Relaxed point defects in Ta4As3Sb (Pmm2)

Each is one defect in a periodic cell, named by the atoms that it adds and removes. Nearby atoms may have rearranged, and its site needn't be the most stable one. Unless it was free, the lattice is the bulk crystal's, which may come from another functional.

One interstitial H atom (As6HSb2Ta8), relaxed in r2SCAN+rVV10 with the lattice free:
17
Lattice="-3.4847 -3.5 0 -6.9694 -3.5 11.9736 13.9387 13.9999 -23.9473" pbc="T T T"
As 6.972 8.662 -16.275
Ta 8.714 10.412 -15.392
Ta 6.972 10.398 -11.99
As 5.23 6.913 -10.039
Ta 3.487 5.163 -9.127
As 3.487 6.904 -7.171
Ta 1.741 5.163 -6.247
As 0.003 1.663 -4.303
Ta 1.745 3.413 -3.418
Sb -1.741 1.663 -1.256
Ta 0.003 3.427 -0.016
H -3.482 -1.837 0.914
As -1.74 -0.087 1.935
Ta -3.482 -1.837 2.867
As -3.482 -0.079 4.802
Ta -5.22 -1.837 5.727
Sb -8.707 -5.337 10.717
